Relaxed structures from a DFT study of CHCHCCH adsorbed on Cu(111)

They can include metastable forms and reference structures, such as a clean host or a free molecule. Learned potentials proposed many of the starting structures, and made any amorphous part.

A slab (C4Cu64H3), relaxed in rev-vdW-DF2 with the first 32 atoms held:
71
Lattice="10.2041 0 0 -5.102 8.837 0 0 0 22.5" pbc="T T F"
Cu 1.276 0.736 6
Cu 3.826 0.736 6
Cu 6.378 0.736 6
Cu 8.929 0.736 6
Cu 0 2.946 6
Cu 2.551 2.946 6
Cu 5.102 2.946 6
Cu 7.653 2.946 6
Cu -1.276 5.155 6
Cu 1.275 5.155 6
Cu 3.826 5.155 6
Cu 6.378 5.155 6
Cu -2.551 7.364 6
Cu 0 7.364 6
Cu 2.551 7.364 6
Cu 5.102 7.364 6
Cu 0 0 8.083
Cu 2.551 0 8.083
Cu 5.102 0 8.083
Cu 7.653 0 8.083
Cu -1.276 2.209 8.083
Cu 1.275 2.209 8.083
Cu 3.826 2.209 8.083
Cu 6.378 2.209 8.083
Cu -2.551 4.418 8.083
Cu 0 4.418 8.083
Cu 2.551 4.418 8.083
Cu 5.102 4.418 8.083
Cu -3.827 6.628 8.083
Cu -1.276 6.628 8.083
Cu 1.276 6.628 8.083
Cu 3.826 6.628 8.083
Cu -0.027 1.479 10.134
Cu -1.292 3.707 10.141
Cu -3.86 8.107 10.122
Cu -1.315 8.128 10.139
Cu 1.249 8.122 10.139
Cu 3.798 8.111 10.126
Cu 2.525 1.522 10.19
Cu 5.076 1.491 10.152
Cu 7.633 1.518 10.182
Cu 1.257 3.697 10.177
Cu 3.8 3.697 10.151
Cu 6.375 3.7 10.166
Cu -2.563 5.905 10.166
Cu -0.036 5.9 10.19
Cu 2.506 5.901 10.156
Cu 5.05 5.894 10.161
Cu 1.265 0.706 12.191
Cu 8.886 0.706 12.184
Cu 3.805 0.759 12.225
Cu 6.349 0.768 12.215
Cu -0.014 2.826 12.162
Cu 5.117 2.951 12.187
Cu 6.3 5.197 12.201
Cu -2.606 7.407 12.204
Cu -0.056 7.447 12.183
Cu 2.511 7.416 12.178
Cu 5.053 7.378 12.203
Cu 2.58 2.938 12.346
Cu 7.651 2.992 12.327
Cu -1.39 5.242 12.32
Cu 3.757 5.169 12.263
Cu 1.207 5.26 12.251
C 0.047 4.167 13.645
C -1.219 3.695 13.75
C 2.497 4.249 13.855
C 1.227 4.558 14.359
H 3.312 4.551 14.534
H -1.636 3.322 14.697
H 1.105 5.158 15.274

A slab (C4Cu64H3), relaxed in rev-vdW-DF2 with the first 32 atoms held:
71
Lattice="10.2041 0 0 -5.102 8.837 0 0 0 22.5" pbc="T T F"
Cu 1.276 0.736 6
Cu 3.826 0.736 6
Cu 6.378 0.736 6
Cu 8.929 0.736 6
Cu 0 2.946 6
Cu 2.551 2.946 6
Cu 5.102 2.946 6
Cu 7.653 2.946 6
Cu -1.276 5.155 6
Cu 1.275 5.155 6
Cu 3.826 5.155 6
Cu 6.378 5.155 6
Cu -2.551 7.364 6
Cu 0 7.364 6
Cu 2.551 7.364 6
Cu 5.102 7.364 6
Cu 0 0 8.083
Cu 2.551 0 8.083
Cu 5.102 0 8.083
Cu 7.653 0 8.083
Cu -1.276 2.209 8.083
Cu 1.275 2.209 8.083
Cu 3.826 2.209 8.083
Cu 6.378 2.209 8.083
Cu -2.551 4.418 8.083
Cu 0 4.418 8.083
Cu 2.551 4.418 8.083
Cu 5.102 4.418 8.083
Cu -3.827 6.628 8.083
Cu -1.276 6.628 8.083
Cu 1.276 6.628 8.083
Cu 3.826 6.628 8.083
Cu 2.512 1.502 10.136
Cu 1.256 3.707 10.124
Cu -0.03 5.901 10.13
Cu -3.853 8.115 10.146
Cu -1.304 8.122 10.144
Cu 1.242 8.112 10.138
Cu -0.049 1.472 10.18
Cu 5.065 1.509 10.177
Cu 7.622 1.486 10.17
Cu -1.31 3.69 10.158
Cu 3.81 3.693 10.165
Cu 6.353 3.677 10.16
Cu -2.592 5.894 10.168
Cu 2.518 5.94 10.173
Cu 5.08 5.887 10.157
Cu 3.791 8.121 10.154
Cu 1.264 0.747 12.213
Cu 6.207 0.708 12.176
Cu 3.729 0.759 12.194
Cu 0.021 2.981 12.182
Cu 2.506 2.977 12.211
Cu 7.693 2.974 12.248
Cu -1.29 5.187 12.19
Cu 1.238 5.189 12.201
Cu 3.75 5.214 12.197
Cu -2.591 7.371 12.217
Cu -0.077 7.353 12.174
Cu 5.099 7.362 12.188
Cu 8.987 0.737 12.317
Cu 5.013 3.017 12.349
Cu 6.352 5.143 12.272
Cu 2.517 7.43 12.309
C 7.579 0.093 13.748
C 7.337 1.423 13.651
C 6.184 3.583 13.872
C 7.086 2.636 14.374
H 6.033 4.437 14.553
H 2.394 8.374 14.693
H 7.661 2.825 15.294
